Relaxed structures from a DFT study of one Ti atom on free-standing monolayer 1T-TiS2 with one S vacancy in the upper face

They can include metastable forms and reference structures, such as a clean host or a free molecule. Learned potentials proposed many of the starting structures, and made any amorphous part.

A slab (S31Ti17), relaxed in r2SCAN+rVV10:
48
Lattice="13.645 0 0 -6.8225 11.8169 0 0 0 17" pbc="T T F"
S 0.003 2.002 7.043
S 3.528 2.045 6.996
S 10.034 2.107 6.967
S 6.834 7.652 6.97
S -5.093 10.831 7.044
S 6.792 2.002 7.106
S 5.121 4.897 7.109
S 8.494 4.914 7.094
S -1.721 4.969 7.105
S 1.737 4.977 7.108
S -3.387 7.857 7.108
S 0.023 7.899 7.144
S -1.652 10.845 7.107
S 3.422 7.918 7.183
S 1.737 10.834 7.183
S 5.244 10.913 7.556
Ti 1.933 1.123 8.248
Ti 11.729 1.355 8.226
Ti 7.033 9.495 8.23
Ti 8.45 1.029 8.53
Ti 0.018 3.998 8.461
Ti 10.156 4.051 8.541
Ti 5.108 6.814 8.532
Ti 8.577 6.786 8.544
Ti -1.706 6.905 8.52
Ti 1.69 6.893 8.547
Ti -3.357 9.852 8.467
Ti -0.015 9.853 8.546
Ti 5.203 0.992 8.559
Ti 6.808 3.938 8.576
Ti 3.449 4.019 8.56
Ti 3.307 9.795 8.64
S 3.315 0.039 9.836
S 1.681 2.866 9.833
S -1.672 2.939 9.888
S 0.003 5.892 9.937
S -5.12 8.913 9.891
S -1.725 8.888 9.939
S 6.8 0 9.984
S 10.238 0.162 9.979
S 5.106 2.957 9.965
S 8.516 2.988 9.961
S -3.369 5.94 9.99
S 3.393 5.902 9.982
S 6.836 5.895 9.963
S 5.251 8.802 9.981
S 1.68 8.857 10.033
Ti 5.537 11.086 9.994

A slab (S31Ti17, net moment 4 μB), relaxed in r2SCAN+rVV10:
48
Lattice="13.645 0 0 -6.8225 11.8169 0 0 0 17" pbc="T T F"
S -0.035 2.01 7.002
S 3.588 2.103 6.973
S 10.086 2.055 6.982
S 6.795 7.658 6.975
S 5.064 10.842 7.003
S 6.826 1.999 7.125
S 5.135 4.913 7.106
S 8.505 4.908 7.126
S -1.759 4.975 7.089
S 1.703 4.972 7.099
S -0.038 7.9 7.112
S 3.368 7.856 7.099
S 1.635 10.853 7.088
S -3.454 7.911 7.172
S -1.755 10.852 7.17
S -5.266 10.917 7.557
Ti 11.689 1.128 8.211
Ti 1.856 1.384 8.197
Ti 6.55 9.518 8.201
Ti -0.052 4.024 8.442
Ti 3.31 9.849 8.443
Ti 3.459 4.056 8.544
Ti 5.038 6.793 8.544
Ti -1.69 6.896 8.535
Ti 1.682 6.907 8.516
Ti 0.006 9.833 8.534
Ti 5.175 1.035 8.552
Ti 8.432 0.984 8.561
Ti 6.821 3.94 8.607
Ti 10.186 4.022 8.563
Ti 8.513 6.819 8.555
Ti -3.283 9.775 8.592
S 10.317 0.047 9.814
S 11.941 2.858 9.815
S 1.639 2.927 9.883
S -0.025 5.893 9.936
S 1.706 8.891 9.936
S 5.105 8.931 9.885
S 6.824 0.007 9.979
S 3.396 0.138 9.983
S 5.096 2.986 9.975
S 8.524 2.956 9.97
S 3.345 5.946 9.991
S 6.784 5.91 9.976
S 10.228 5.904 9.98
S 8.4 8.81 9.984
S -1.704 8.862 10.027
Ti -5.558 11.089 9.986

A slab (S31Ti17, net moment 4 μB), relaxed in r2SCAN+rVV10:
48
Lattice="13.645 0 0 -6.8225 11.8169 0 0 0 17" pbc="T T F"
Ti -6.816 11.813 6.56
S 3.574 2.066 7.426
S 10.07 2.063 7.427
S 6.82 7.687 7.424
S -0.002 2.033 7.499
S 6.821 1.996 7.549
S 8.503 4.91 7.549
S -5.048 10.792 7.491
S 5.06 10.802 7.498
S 5.131 4.915 7.557
S -1.705 4.953 7.561
S 1.704 4.958 7.563
S -3.388 7.851 7.551
S -0.003 7.88 7.561
S 3.382 7.86 7.56
S -1.671 10.824 7.552
S 1.68 10.818 7.56
Ti 2.043 1.168 8.744
Ti 6.83 9.463 8.74
Ti 11.6 1.179 8.756
Ti 5.227 0.989 8.998
Ti 8.423 0.982 8.992
Ti 6.826 3.935 9.039
Ti 3.458 4.031 9.004
Ti 10.183 4.03 8.992
Ti -0.006 4.112 9.009
Ti 5.061 6.805 9.003
Ti 8.578 6.794 8.998
Ti -1.717 6.917 8.963
Ti 1.689 6.907 8.959
Ti -3.301 9.782 8.989
Ti -0.022 9.847 8.962
Ti 3.269 9.769 9.005
S 3.347 0.028 10.29
S 10.302 0.024 10.29
S 1.687 2.874 10.283
S 11.954 2.882 10.289
S 5.178 8.916 10.283
S 8.47 8.904 10.289
S 5.114 2.956 10.407
S 8.526 2.955 10.405
S -3.392 5.923 10.439
S 0 5.923 10.432
S 3.386 5.924 10.438
S 6.819 5.91 10.407
S -1.7 8.861 10.422
S 1.696 8.859 10.429
S -0.003 11.792 10.44

A slab (S31Ti17, net moment 1 μB), relaxed in r2SCAN+rVV10:
48
Lattice="13.645 0 0 -6.8225 11.8169 0 0 0 17" pbc="T T F"
Ti 11.909 1.003 6.514
S 3.558 2.044 7.474
S 10.11 2.041 7.491
S 6.831 7.714 7.474
S 0.011 1.943 7.621
S 6.838 1.978 7.591
S -1.702 4.934 7.616
S 1.698 4.937 7.605
S 5.142 4.909 7.586
S 8.528 4.905 7.591
S -3.404 7.869 7.572
S -0.003 7.879 7.569
S 3.396 7.877 7.605
S -1.695 10.83 7.572
S 1.698 10.824 7.616
S 5.145 10.836 7.621
S -5.177 10.867 7.647
Ti 2.057 1.107 8.819
Ti 6.892 9.482 8.819
Ti 5.222 0.996 9.022
Ti 11.654 1.15 9.011
Ti 3.467 4.019 9.028
Ti 5.075 6.804 9.028
Ti 8.571 6.796 9.023
Ti 1.704 6.894 8.978
Ti -1.714 6.952 8.976
Ti -3.405 9.844 8.97
Ti -0.055 9.825 8.975
Ti 8.395 0.929 9.082
Ti 6.841 3.928 9.064
Ti -0.004 4.074 9.078
Ti 10.216 4.082 9.082
Ti 3.292 9.784 9.077
S 1.685 2.866 10.329
S 5.182 8.924 10.329
S 3.382 0.018 10.372
S -1.697 2.978 10.44
S 5.12 2.957 10.437
S 8.53 2.953 10.426
S -0.006 5.944 10.446
S 6.822 5.905 10.437
S -1.737 8.881 10.419
S 1.672 8.851 10.445
S 8.497 8.878 10.372
S 3.395 11.798 10.44
S 3.378 5.928 10.459
S -3.387 5.965 10.486
S -0.038 11.767 10.486

A slab (S31Ti17, net moment 4 μB), relaxed in r2SCAN+rVV10:
48
Lattice="13.645 0 0 -6.8225 11.8169 0 0 0 17" pbc="T T F"
Ti -6.817 11.815 6.558
S 3.569 2.065 7.438
S 10.064 2.063 7.42
S 6.815 7.688 7.428
S -0.002 2.034 7.489
S -5.062 10.801 7.494
S 1.673 10.824 7.548
S 5.055 10.799 7.485
S 6.815 1.997 7.554
S 5.133 4.911 7.557
S 8.498 4.912 7.553
S -1.715 4.954 7.55
S 1.704 4.957 7.562
S -3.389 7.858 7.556
S 0.006 7.88 7.55
S 3.383 7.859 7.553
S -1.679 10.819 7.562
Ti 11.597 1.178 8.742
Ti 2.043 1.182 8.77
Ti 6.814 9.456 8.752
Ti 5.221 0.976 9
Ti 8.415 0.989 8.993
Ti 3.454 4.035 9.003
Ti 10.175 4.034 8.991
Ti -0.021 4.121 8.997
Ti 5.058 6.801 9.001
Ti 8.584 6.801 8.996
Ti -1.687 6.898 8.966
Ti 1.696 6.912 8.955
Ti -3.247 9.741 9.003
Ti 0.016 9.836 8.962
Ti 3.277 9.784 8.985
Ti 6.814 3.939 9.051
S 3.336 0.018 10.287
S 10.301 0.026 10.283
S 1.68 2.885 10.287
S 11.952 2.879 10.279
S 5.167 8.913 10.287
S 8.468 8.917 10.28
S 5.109 2.954 10.409
S 8.527 2.953 10.407
S -3.391 5.922 10.434
S 0.01 5.924 10.435
S 3.384 5.926 10.442
S 6.818 5.913 10.407
S -1.686 8.86 10.441
S 1.704 8.857 10.422
S 0.002 11.792 10.44

A slab (S31Ti17, net moment 4 μB), relaxed in r2SCAN+rVV10:
48
Lattice="13.645 0 0 -6.8225 11.8169 0 0 0 17" pbc="T T F"
S -4.805 11.052 6.668
S 6.717 7.503 6.885
S 3.66 2.111 6.961
S -0.031 1.936 7.054
S 10.103 2.027 7.103
S -1.787 4.982 7.111
S 1.701 4.963 7.086
S -1.566 10.906 7.105
S 6.912 1.986 7.228
S 5.136 4.841 7.173
S 8.478 4.853 7.158
S -3.553 7.948 7.16
S -0.041 7.907 7.156
S 3.395 7.903 7.236
S 1.769 10.84 7.304
Ti 7.402 9.536 7.55
S 5.385 10.716 7.574
Ti 2.016 1.201 8.114
Ti 11.775 1.256 8.34
Ti -0.021 3.984 8.435
Ti -3.234 10.008 8.412
Ti 8.45 6.724 8.519
Ti -1.793 6.937 8.522
Ti 5.262 1.02 8.629
Ti 3.425 4.006 8.568
Ti 10.184 4.032 8.612
Ti 5.013 6.733 8.582
Ti 1.585 6.83 8.554
Ti 0.011 9.835 8.621
Ti 8.484 1.001 8.705
Ti 6.804 3.891 8.712
Ti 3.228 9.681 8.745
S 8.108 9.28 9.698
S 3.287 0.09 9.784
S 1.658 2.838 9.787
S -1.67 2.94 9.908
S -0.091 5.88 9.936
S -1.829 8.917 9.944
Ti 5.87 10.385 9.869
S 5.083 2.955 10.047
S 3.284 5.837 10.009
S 6.8 5.952 10.016
S 10.188 5.984 9.989
S 8.558 2.965 10.085
S 1.576 8.785 10.105
S 0.002 11.8 10.093
S 3.8 11.786 10.077
S 4.782 8.536 10.332

A slab (S31Ti17, net moment 4 μB), relaxed in r2SCAN+rVV10:
48
Lattice="13.645 0 0 -6.8225 11.8169 0 0 0 17" pbc="T T F"
S 4.799 11.059 6.667
S 6.931 7.5 6.888
S 9.983 2.112 6.961
S 0.023 1.936 7.05
S 3.538 2.026 7.096
S -1.7 4.964 7.081
S 1.785 4.982 7.104
S 0.037 7.908 7.147
S 1.562 10.905 7.099
S 6.73 1.984 7.221
S 8.51 4.841 7.175
S 5.166 4.851 7.151
S -3.401 7.903 7.235
S 3.565 7.957 7.165
S -1.776 10.837 7.297
Ti 6.221 9.527 7.551
S -5.405 10.713 7.574
Ti 11.623 1.198 8.118
Ti 1.865 1.252 8.33
Ti 0.017 3.981 8.429
Ti 3.225 10.018 8.411
Ti 5.2 6.711 8.516
Ti -1.584 6.834 8.549
Ti 1.791 6.939 8.51
Ti 8.379 1.022 8.627
Ti 3.458 4.029 8.604
Ti 10.221 4.005 8.569
Ti 8.633 6.733 8.586
Ti -0.014 9.841 8.618
Ti 5.161 1.002 8.7
Ti 6.843 3.885 8.709
Ti -3.236 9.685 8.742
S 5.532 9.285 9.706
S 10.35 0.092 9.791
S 11.986 2.842 9.787
S 1.665 2.936 9.9
S 0.089 5.884 9.927
S 1.819 8.921 9.939
Ti -5.883 10.383 9.868
S 8.559 2.959 10.048
S -3.286 5.836 10.012
S 6.846 5.947 10.018
S 3.452 5.983 9.978
S 5.081 2.961 10.079
S -1.586 8.785 10.099
S -3.806 11.785 10.069
S -0.014 11.799 10.092
S -4.787 8.538 10.333

A slab (S31Ti17, net moment 2 μB), relaxed in r2SCAN+rVV10:
48
Lattice="13.645 0 0 -6.8225 11.8169 0 0 0 17" pbc="T T F"
S 6.933 7.529 6.657
S 4.891 11.269 6.772
S 3.478 7.953 6.867
S 5.088 4.791 6.959
S -0.024 7.964 7.026
S 1.58 10.958 6.958
S 6.748 2.011 7.062
S 10.204 2.045 7.112
S 1.654 4.917 7.096
S 8.58 4.894 7.058
S -1.615 4.97 7.132
S -3.429 7.989 7.156
S -1.807 10.87 7.187
S 3.259 1.868 7.254
Ti 6.299 9.581 7.346
S -5.336 10.798 7.646
Ti 5.166 6.72 8.212
Ti 3.251 9.963 8.23
Ti 1.835 7.077 8.324
Ti -0.026 9.912 8.446
Ti 8.408 1.077 8.498
Ti 3.381 3.943 8.489
Ti 6.84 3.91 8.506
Ti 10.277 3.983 8.491
Ti 8.604 6.772 8.457
Ti -1.704 7.02 8.479
Ti 5.188 1.019 8.59
Ti 11.618 0.985 8.657
Ti 0.035 4.353 8.708
Ti -3.312 9.776 8.745
Ti 1.993 0.951 9
S 5.317 9 9.411
Ti 7.309 10.143 9.743
S -1.645 3.015 9.838
S 3.494 6.034 9.751
S 6.786 5.99 9.787
S 1.794 8.944 9.791
S 5.13 3.046 9.932
S 8.518 3.014 9.928
S -3.376 5.917 9.901
S 3.29 11.763 9.923
S 6.845 0.013 9.966
S 1.697 3.104 9.969
S 0.093 6.157 9.979
S -1.537 8.868 10.007
S -3.233 11.815 10.243
S -0.062 0.464 10.254
S -4.788 8.63 10.344

A slab (S31Ti17, net moment 2 μB), relaxed in r2SCAN+rVV10:
48
Lattice="13.645 0 0 -6.8225 11.8169 0 0 0 17" pbc="T T F"
S 6.809 7.348 6.618
S -5.096 10.517 6.551
S -3.382 7.653 6.881
S -1.681 10.845 6.907
S 5.128 4.826 7.011
S -0.007 7.854 6.993
S 3.375 7.925 6.993
S 1.746 10.874 7.048
S 6.858 1.975 7.054
S 8.541 4.734 7.096
S 10.196 2.025 7.18
S 3.404 2.117 7.155
S 1.584 4.904 7.245
S -1.637 4.79 7.265
S 5.307 11.079 7.276
Ti 6.594 9.213 7.799
S 0.307 1.696 8.082
Ti -3.332 9.639 8.099
Ti 5.256 0.943 8.348
Ti 8.51 6.749 8.329
Ti 5.046 6.763 8.364
Ti -1.701 6.864 8.443
Ti 1.681 6.993 8.45
Ti -0.012 9.815 8.385
Ti 3.475 4.275 8.533
Ti 3.354 9.839 8.456
Ti -5.76 11.313 8.5
Ti 8.434 0.959 8.583
Ti 6.814 3.888 8.588
Ti 11.611 1.168 8.669
Ti 10.193 4.022 8.683
Ti 0.032 4.095 8.916
Ti 2.414 1.798 9.141
S 8.31 8.978 9.435
S 5.224 8.834 9.653
S -3.636 11.566 9.735
S 6.812 5.908 9.822
S -1.796 8.886 9.751
S 4.982 2.845 9.887
S -3.478 6.029 9.919
S 3.436 6.14 9.946
S 1.695 8.952 9.869
S -0.105 11.751 9.899
S 8.432 2.933 10.019
S -0.031 6.133 10.032
S 3.385 11.781 10.016
S 11.845 2.999 10.152
S 1.809 3.551 10.449

A slab (S31Ti17, net moment 2 μB), relaxed in r2SCAN+rVV10:
48
Lattice="13.645 0 0 -6.8225 11.8169 0 0 0 17" pbc="T T F"
S -6.055 11.318 5.524
Ti -6.602 11.707 7.485
S -0.072 2.112 8.235
S 3.664 2.125 8.321
S 7.017 2.062 8.409
S 10.153 2.054 8.381
S 8.587 4.926 8.534
S -1.695 4.968 8.484
S 1.796 4.995 8.498
S 5.242 4.982 8.535
S -3.363 7.757 8.532
S 1.742 10.787 8.547
S 6.904 7.775 8.567
S 0.045 7.877 8.563
S 3.476 7.881 8.581
S 5.227 10.777 8.608
S -1.798 10.848 8.687
S -5.057 11.058 9.194
Ti 1.836 1.561 9.46
Ti 5.471 1.166 9.728
Ti 11.691 1.159 9.71
Ti 0.037 4.011 9.865
Ti 3.582 4.066 9.928
Ti 1.747 6.864 9.931
Ti -3.285 9.458 9.941
Ti 0.018 9.863 9.944
Ti 8.594 1.001 9.96
Ti 6.957 4.012 10.012
Ti 10.253 4.01 9.971
Ti -1.57 6.76 9.99
Ti 5.122 6.821 10.042
Ti 6.866 9.469 9.999
Ti 3.323 9.771 10.008
Ti 8.603 6.729 10.094
S -1.59 2.862 11.245
S 6.824 0.046 11.315
S 10.379 0.025 11.278
S 1.772 2.886 11.264
S 5.169 2.881 11.307
S 8.611 2.944 11.39
S 0.109 5.882 11.387
S 3.425 5.905 11.422
S -5.026 8.843 11.444
S -1.644 8.832 11.415
S 1.719 8.881 11.403
S 5.171 8.894 11.421
S -3.282 5.855 11.455
S 6.853 5.877 11.476

A slab (S31Ti17, net moment 3 μB), relaxed in r2SCAN+rVV10:
48
Lattice="13.645 0 0 -6.8225 11.8169 0 0 0 17" pbc="T T F"
S 3.551 2.049 6.964
S 10.001 2.101 6.979
S 6.822 7.609 6.98
S -0.019 1.967 7.072
S 6.785 1.989 7.11
S -1.733 4.95 7.116
S 5.115 4.879 7.111
S 8.485 4.898 7.112
S 1.719 4.962 7.103
S -3.401 7.843 7.123
S 0.004 7.88 7.13
S -5.128 10.818 7.074
S -1.668 10.824 7.104
S 3.416 7.899 7.171
S 1.722 10.824 7.175
S 5.276 10.926 7.593
Ti 1.968 1.139 8.202
Ti 11.68 1.354 8.237
Ti 7.009 9.442 8.234
Ti 8.433 1.024 8.548
Ti 0.003 3.992 8.469
Ti 5.097 6.787 8.547
Ti -1.717 6.894 8.534
Ti 1.664 6.882 8.535
Ti -3.364 9.835 8.481
Ti -0.029 9.831 8.54
Ti 5.21 0.972 8.561
Ti 6.8 3.919 8.602
Ti 3.444 4.025 8.554
Ti 10.147 4.05 8.56
Ti 8.574 6.76 8.565
Ti 3.288 9.777 8.589
S 3.3 0.044 9.821
S 1.683 2.843 9.815
S -1.681 2.921 9.907
S -0.003 5.884 9.944
S -5.144 8.911 9.906
S -1.734 8.881 9.948
S 10.223 0.136 9.989
S 5.089 2.942 9.967
S 8.499 2.972 9.984
S -3.376 5.934 10.016
S 3.373 5.889 9.983
S 6.82 5.883 9.981
S 5.221 8.787 9.989
S 1.688 8.858 10.015
Ti 5.497 11.052 10.036
S -0.037 11.8 9.991

A slab (S31Ti17, net moment 3 μB), relaxed in r2SCAN+rVV10:
48
Lattice="13.645 0 0 -6.8225 11.8169 0 0 0 17" pbc="T T F"
S 7.029 2.043 6.532
S -3.335 7.725 6.531
S -0.059 2.046 6.601
S 10.308 1.983 6.639
S -1.643 4.915 6.64
S 8.61 4.917 6.618
S 5.205 4.955 6.635
S 6.874 7.847 6.634
S 1.786 4.93 6.701
S 0.084 7.873 6.675
S 3.484 7.878 6.676
S 1.789 10.826 6.675
S 5.187 10.824 6.7
S -1.692 10.866 6.711
S 3.449 1.917 6.774
S -5.016 10.888 6.772
Ti 5.477 1.149 7.843
Ti -3.338 9.517 7.842
Ti 1.509 1.139 7.889
Ti 3.616 4.02 8.023
Ti 6.892 9.693 8.021
Ti 11.877 0.946 8.062
Ti 8.697 0.985 8.093
Ti 6.969 4.007 8.1
Ti 10.244 3.973 8.06
Ti 0.04 4.075 8.061
Ti -1.585 6.809 8.093
Ti 8.579 6.793 8.099
Ti 1.779 6.935 8.084
Ti 5.166 6.908 8.12
Ti 3.45 9.829 8.083
Ti 0.035 9.87 8.069
S 6.832 0.049 9.432
S 5.207 2.897 9.426
S -4.987 8.876 9.426
S -1.707 8.894 9.432
S 8.594 2.965 9.508
S -3.351 5.909 9.506
S 0.092 5.938 9.547
S 3.495 5.902 9.507
S 6.882 5.917 9.529
S 1.747 8.882 9.504
S 5.201 8.856 9.507
S -6.696 11.745 9.549
S 3.468 11.787 9.547
S 1.865 2.942 9.553
S -1.727 3.01 9.572
Ti 0.05 1.98 10.469

A slab (S31Ti17, net moment 4 μB), relaxed in r2SCAN+rVV10:
48
Lattice="13.645 0 0 -6.8225 11.8169 0 0 0 17" pbc="T T F"
S -0.009 2.002 7.022
S 3.521 2.053 6.992
S 10.021 2.1 6.975
S 6.813 7.658 6.98
S -5.103 10.837 7.017
S 6.778 1.996 7.124
S 5.098 4.903 7.128
S 8.473 4.911 7.108
S -1.738 4.969 7.103
S 1.724 4.971 7.098
S -3.404 7.857 7.107
S -0.001 7.896 7.122
S -1.671 10.853 7.097
S 3.412 7.908 7.176
S 1.713 10.848 7.171
S 5.228 10.912 7.568
Ti 1.918 1.122 8.22
Ti 11.735 1.372 8.215
Ti 7.052 9.511 8.217
Ti 0.002 4.012 8.453
Ti 10.148 4.056 8.546
Ti -1.724 6.906 8.526
Ti 1.648 6.89 8.532
Ti -3.356 9.848 8.462
Ti -0.048 9.841 8.536
Ti 5.178 0.988 8.574
Ti 8.434 1.041 8.552
Ti 6.793 3.938 8.601
Ti 3.424 4.016 8.577
Ti 5.103 6.815 8.554
Ti 8.571 6.79 8.552
Ti 3.244 9.777 8.59
S 3.287 0.046 9.827
S 1.665 2.853 9.823
S -1.683 2.931 9.892
S -0.012 5.892 9.941
S -5.141 8.923 9.898
S -1.743 8.888 9.945
S 6.78 0.001 9.982
S 10.205 0.141 9.994
S 5.08 2.953 9.977
S 8.506 2.989 9.979
S -3.387 5.941 10.001
S 3.374 5.902 9.975
S 6.822 5.905 9.98
S 5.212 8.797 9.992
S 1.664 8.858 10.025
Ti 5.501 11.071 10.01

A slab (S31Ti17), relaxed in r2SCAN+rVV10:
48
Lattice="13.645 0 0 -6.8225 11.8169 0 0 0 17" pbc="T T F"
S 5.043 4.705 6.538
S 1.501 10.839 6.529
S 3.35 1.901 6.645
S 6.732 1.901 6.611
S 10.136 1.942 6.624
S 8.473 4.828 6.642
S -5.057 10.835 6.611
S -1.78 10.784 6.647
S -0.069 1.905 6.7
S 1.628 4.847 6.675
S -1.776 4.856 6.674
S -3.477 7.779 6.701
S -0.076 7.797 6.673
S 3.406 7.844 6.716
S 6.729 7.858 6.786
S 5.089 10.703 6.783
Ti 3.054 9.954 7.843
Ti 5.049 6.494 7.851
Ti 7.029 9.923 7.905
Ti 11.726 1.009 7.993
Ti 8.461 6.671 8.05
Ti -3.342 9.708 8.045
Ti 1.677 1.026 8.095
Ti 5.102 0.96 8.062
Ti 8.367 0.99 8.099
Ti 3.291 3.788 8.088
Ti 6.785 3.78 8.102
Ti -0.079 3.897 8.066
Ti 10.175 3.886 8.127
Ti -1.732 6.789 8.097
Ti 1.675 6.855 8.061
Ti -0.168 9.772 8.087
S 6.692 5.842 9.446
S 3.413 5.863 9.431
S 1.699 8.843 9.429
S 3.323 11.703 9.419
S 1.616 2.915 9.546
S 5.051 2.876 9.505
S 8.472 2.894 9.537
S 11.859 2.869 9.498
S -0.038 5.848 9.502
S 10.157 5.834 9.517
S -1.759 8.761 9.55
S 6.66 11.739 9.539
S -0.065 11.757 9.501
S 8.428 8.722 9.563
S -3.38 11.784 9.583
Ti -5.175 10.786 10.471

A slab (S31Ti17, net moment 2 μB), relaxed in r2SCAN+rVV10:
48
Lattice="13.645 0 0 -6.8225 11.8169 0 0 0 17" pbc="T T F"
S 8.524 4.88 6.841
S -3.451 7.817 6.825
S 6.773 2.006 6.894
S -1.644 4.897 6.925
S 5.069 4.949 6.894
S -0.01 7.932 6.895
S 3.409 7.923 6.879
S 6.788 7.885 6.899
S 1.666 10.862 6.92
S 10.257 1.914 6.968
S 1.63 4.933 6.985
S -1.793 10.884 7.023
S 3.338 1.996 7.07
S 5.134 10.957 7.073
S -5.135 10.961 7.659
Ti 8.399 1.025 8.338
Ti 6.829 3.982 8.317
Ti 10.243 3.957 8.276
Ti 5.057 6.838 8.309
Ti 8.518 6.785 8.27
Ti -1.709 6.906 8.295
Ti 1.716 7.035 8.296
Ti -3.259 9.568 8.283
Ti 3.316 9.81 8.335
Ti -0.015 9.894 8.309
Ti 5.198 1.127 8.414
Ti 3.382 4.069 8.367
Ti 6.598 9.651 8.352
Ti 11.578 0.918 8.611
Ti -0.024 4.333 8.564
Ti 2.012 1.236 8.808
S -1.688 3.002 9.696
S 8.507 3.002 9.72
S 6.785 5.894 9.713
S 10.22 5.874 9.703
S 6.826 0.014 9.79
S 5.139 3.064 9.777
S 3.4 6.006 9.771
S 8.524 8.588 9.846
S 5.037 8.833 9.82
S -1.687 8.85 9.796
S 1.654 8.906 9.777
S 1.664 3.226 9.914
S -0.016 6.136 9.873
S 3.219 11.783 9.902
S -0.125 0.285 9.956
Ti -5.122 10.808 10.134
S 3.612 0.223 10.175

A slab (S31Ti17), relaxed in r2SCAN+rVV10:
48
Lattice="13.645 0 0 -6.8225 11.8169 0 0 0 17" pbc="T T F"
S 0.058 2.25 6.895
Ti -6.805 11.785 6.853
S 3.66 2.042 7.103
S 7.053 2.061 7.099
S -3.315 7.699 7.088
S 4.925 10.672 7.112
S -4.775 10.851 7.066
S 10.245 2.004 7.161
S 8.63 4.898 7.197
S -1.662 4.956 7.202
S 1.812 5.002 7.214
S 5.233 4.954 7.196
S 6.874 7.784 7.155
S 3.437 7.85 7.276
S 0.073 7.88 7.285
S 1.726 10.793 7.281
S -1.641 10.866 7.293
Ti 1.78 1.425 8.262
Ti 5.503 1.167 8.421
Ti -3.275 9.491 8.382
Ti 11.707 1.035 8.645
Ti 3.576 4.007 8.622
Ti 0.101 4.058 8.593
Ti 8.566 6.777 8.646
Ti 6.813 9.532 8.629
Ti 8.6 0.987 8.67
Ti 6.966 4.019 8.665
Ti 10.298 3.956 8.677
Ti -1.567 6.785 8.669
Ti 5.124 6.811 8.666
Ti 1.769 6.89 8.677
Ti 3.33 9.773 8.735
Ti 0.018 9.869 8.707
S 0.153 0.028 9.347
S -4.991 8.904 9.925
S 6.816 0.049 10.049
S -1.609 2.928 9.982
S 1.792 2.944 9.971
S 5.197 2.898 9.996
S -1.737 8.867 10.028
S 8.605 2.97 10.076
S -3.346 5.89 10.07
S 0.079 5.901 10.118
S 3.47 5.894 10.102
S 6.878 5.915 10.1
S 5.175 8.85 10.078
S 1.71 8.854 10.147
S 3.457 11.783 10.111
